Relaxed structures from a DFT study of the gas-phase reaction Hf(CH3O)3Cp + Si(OH)2(OSiH3)2 → Hf(OSi(OH)(OSiH3)2)(CH3O)3 + CpH; second reactant: a molecular model of a geminal silanol, surface modeled: silica

They can include metastable forms and fragments. Learned potentials proposed many of the starting structures.

A free molecule (3 C, 16 H, 1 Hf, 7 O and 3 Si atoms, singlet), relaxed in ωB97X-D3(BJ):
30
pbc="F F F"
Hf 0.489 1.022 0.273
C 2.652 -1.334 -0.591
H 3.614 -0.87 -0.868
H 2.248 -1.854 -1.478
H 2.845 -2.088 0.192
O 1.752 -0.372 -0.133
C -0.001 2.934 -2.393
H -0.86 2.543 -2.967
H 0.891 2.908 -3.043
H -0.21 3.987 -2.135
O 0.204 2.176 -1.241
C 1.625 2.799 2.833
H 0.934 2.771 3.693
H 2.601 2.399 3.16
H 1.765 3.854 2.537
O 1.115 2.052 1.771
O -1.225 0.171 0.778
Si -2.246 -1.066 0.728
O -3.638 -0.654 1.466
H -4.266 -1.359 1.645
O -2.514 -1.46 -0.841
Si -1.842 -0.837 -2.199
H -2.053 -1.791 -3.313
H -0.376 -0.644 -2.003
H -2.445 0.475 -2.543
O -1.626 -2.388 1.458
Si -0.186 -3.162 1.331
H -0.331 -4.517 1.915
H 0.214 -3.278 -0.097
H 0.869 -2.417 2.065

The reactants' complex (8 C, 22 H, 1 Hf, 7 O and 3 Si atoms, singlet), relaxed in ωB97X-D3(BJ):
41
pbc="F F F"
Hf 0.737 0.446 -0.364
C 2.481 1.179 2.142
H 2.442 0.818 3.186
H 2.749 2.252 2.166
H 3.287 0.633 1.62
O 1.242 0.985 1.512
C 3.674 -0.603 -1.37
H 4.515 -0.601 -0.654
H 3.638 -1.598 -1.85
H 3.897 0.145 -2.155
O 2.476 -0.32 -0.725
C 0.295 -2.356 -1.528
H 0.542 -2.007 -2.548
H -0.443 -3.173 -1.617
H 1.215 -2.77 -1.081
O -0.229 -1.313 -0.737
C 1.214 2.673 -1.417
H 2.061 3.238 -1.024
C 1.259 1.728 -2.476
H 2.147 1.441 -3.038
C -0.045 1.207 -2.656
H -0.338 0.444 -3.377
C -0.899 1.826 -1.707
H -1.958 1.613 -1.564
C -0.122 2.736 -0.947
H -0.482 3.346 -0.118
O -2.834 -1.007 -0.2
H -2.049 -1.236 -0.743
Si -2.305 -0.607 1.278
O -1.161 0.586 1.06
H -0.576 0.826 1.807
O -3.542 -0.022 2.136
Si -4.988 0.667 1.755
H -4.802 1.695 0.699
H -5.515 1.309 2.984
H -5.942 -0.364 1.281
O -1.617 -1.795 2.13
Si -0.3 -2.775 2.033
H 0.939 -1.985 1.825
H -0.461 -3.774 0.95
H -0.202 -3.486 3.332
